Relaxed surfaces of SrThGa4N6 (Cm)

Miller indices refer to the conventional cell with roughly a = 6.0 Å, b = 10.3 Å, c = 5.4 Å, beta = 90.1°. A slab's termination, or an adsorbate's site, needn't be the most stable one. Unless it was free, the lattice is the bulk crystal's, which may come from another functional.

A (010) slab (8 Ga, 12 N, 2 Sr and 2 Th atoms), relaxed in PBEsol with the first 10 atoms held:
24
Lattice="5.3553 0 0 0.0297 5.969 0 0 0 24.1619" pbc="T T F"
Th 2.716 1.188 11.17
N 5.081 1.396 11.17
Sr 5.35 4.747 11.17
N 2.595 4.834 11.17
Ga 0.059 2.039 13.005
Ga 2.799 4.034 12.992
N 2.015 2.218 13.155
N 4.65 3.751 13.347
N 4.635 0.767 14.176
N 2.029 5.203 14.368
Ga 2.783 0.903 8.037
N 4.607 0.879 8.027
Ga 0.111 5.195 8.059
N 1.943 5.248 8.055
N 4.649 3.819 8.974
N 2 2.234 9.163
Ga 2.782 4.024 9.247
Ga 0.055 2.1 9.252
Ga 2.779 1.106 14.536
Ga 0.045 4.999 14.559
N 2.574 2.071 16.232
Sr 5.271 1.724 16.37
Th 2.721 4.251 16.354
N 4.975 4.422 16.409

A (010) slab (8 Ga, 12 N, 2 Sr and 2 Th atoms), relaxed in PBEsol:
24
Lattice="5.3553 0 0 0.0297 5.969 0 0 0 25.1539" pbc="T T F"
N 4.735 0.903 7.903
N 2.065 5.147 8.249
Ga 0.217 5.3 8.344
Ga 2.982 0.775 8.362
N 2.567 1.821 9.972
N 5.061 4.33 9.958
Sr 5.349 1.833 10.079
Th 2.693 4.117 10.107
Ga 2.699 1.046 11.791
Ga 5.351 5.009 11.821
N 1.908 5.247 12.065
N 4.516 0.716 12.231
N 4.53 3.701 12.923
N 1.893 2.263 13.089
Ga 5.336 2.024 13.333
Ga 2.714 4.031 13.363
Th 2.678 1.132 15.047
Sr 5.364 4.817 15.074
N 5.046 1.345 15.196
N 2.582 4.805 15.182
Ga 0.203 2.316 16.81
Ga 2.997 3.76 16.792
N 2.05 2.163 16.905
N 4.75 3.887 17.251

A (110) slab (8 Ga, 12 N, 2 Sr and 2 Th atoms), relaxed in PBEsol with the first 8 atoms held:
24
Lattice="5.3553 0 0 0.0149 5.9796 0 0 0 24.7637" pbc="T T F"
N 4.664 5.248 11.033
Ga 2.814 5.081 11.455
Ga 0.074 0.917 11.551
N 2.029 0.877 11.781
Sr 0.01 3.859 12.982
N 2.61 3.902 13.058
N 4.664 1.476 13.205
Ga 2.814 1.925 13.273
Sr 0.017 1.025 7.616
N 4.715 4.568 7.936
N 2.539 0.973 8.046
Ga 3.036 5.187 8.394
Ga 0.084 4.13 9.637
N 2.021 4.346 9.817
Th 2.762 2.132 9.885
N 5.177 2.186 10.052
Ga 0.073 1.112 14.934
N 2.002 1.362 14.989
Th 2.789 5.16 14.979
N 5.116 5.188 15.228
N 4.678 2.242 16.308
Ga 2.858 2.352 16.367
Ga 0.259 3.84 16.44
N 2.067 3.953 16.796

A (100) slab (16 Ga, 24 N, 4 Sr and 4 Th atoms), relaxed in PBEsol with the first 24 atoms held:
48
Lattice="5.3553 0 0 0 10.3631 0 0 0 26.025" pbc="T T F"
N 4.65 3.005 10.794
N 4.65 7.358 10.794
Ga 2.799 3.36 11.077
Ga 2.799 7.003 11.077
Th 2.731 0 11.216
N 5.096 0 11.423
Sr 5.35 5.182 11.79
N 2.595 5.182 11.877
Ga 0.074 1.835 12.067
Ga 0.074 8.528 12.067
N 2.029 1.984 12.246
N 2.029 8.379 12.246
N 4.664 2.176 13.779
N 4.664 8.187 13.779
Ga 2.814 1.821 14.061
Ga 2.814 8.542 14.061
Th 2.746 5.182 14.2
N 5.111 5.182 14.408
Sr 0.01 0 14.775
N 2.61 0 14.862
Ga 0.089 3.347 15.051
Ga 0.089 7.017 15.051
N 2.044 3.197 15.23
N 2.044 7.166 15.23
N 4.613 2.262 7.67
N 4.613 8.101 7.67
Th 2.892 5.182 8.107
Sr 0.075 0 8.311
Ga 3.009 1.825 8.408
Ga 3.009 8.538 8.408
N 4.912 5.182 8.681
N 2.539 0 8.849
Ga 0.039 3.32 9.059
Ga 0.039 7.043 9.059
N 2.011 3.289 9.18
N 2.011 7.074 9.18
N 4.694 3.076 16.837
N 4.694 7.287 16.837
Ga 2.793 3.421 17.065
Ga 2.793 6.942 17.065
Th 2.83 0 17.278
N 5.172 0 17.372
N 2.464 5.182 17.588
Ga 0.327 1.788 17.702
Ga 0.327 8.575 17.702
Sr 5.342 5.182 18.037
N 2.101 1.955 18.114
N 2.101 8.408 18.114

A (130) slab (16 Ga, 24 N, 4 Sr and 4 Th atoms), relaxed in PBEsol with the first 24 atoms held:
48
Lattice="5.3553 0 0 0.0446 10.3447 0 0 0 25.974" pbc="T T F"
Sr 0.01 1.501 10.8
N 2.61 1.576 10.843
Ga 0.104 5.242 10.845
N 2.059 5.472 10.805
Ga 0.119 8.583 11.031
N 2.074 8.663 11.251
N 4.694 6.895 11.407
Ga 2.843 6.962 11.856
Th 2.76 3.587 12.007
Ga 2.858 10.316 12.019
N 5.126 3.766 12.111
N 4.709 9.894 12.184
Ga 0.089 0.064 13.835
N 2.044 0.294 13.795
Sr 0.039 6.667 13.79
N 2.639 6.743 13.833
Ga 0.104 3.404 14.021
N 2.059 3.485 14.24
N 4.679 1.717 14.397
Ga 2.829 1.783 14.846
Ga 2.843 5.138 15.008
Th 2.79 8.753 14.997
N 5.156 8.933 15.101
N 4.694 4.715 15.174
Sr 5.369 6.647 7.602
N 2.073 0.231 7.906
N 2.558 6.777 7.923
Ga 0.252 0.138 8.097
N 4.672 1.717 8.363
Ga 0.19 3.354 8.369
N 2.004 3.484 8.44
Ga 2.796 1.793 8.719
Ga 2.78 5.167 8.938
Th 2.751 8.687 8.974
N 5.199 8.845 8.987
N 4.689 4.826 9.119
Sr 0.04 1.597 16.784
N 2.59 1.634 16.918
Ga 0.033 5.18 16.901
N 2.042 5.348 16.879
Ga 0.078 8.624 17.116
N 2.033 8.636 17.283
N 4.67 6.892 17.382
Ga 2.864 6.955 17.547
Ga 3.024 10.24 17.774
Th 2.786 3.55 18.145
N 4.88 3.73 18.101
N 4.776 10.068 18.136
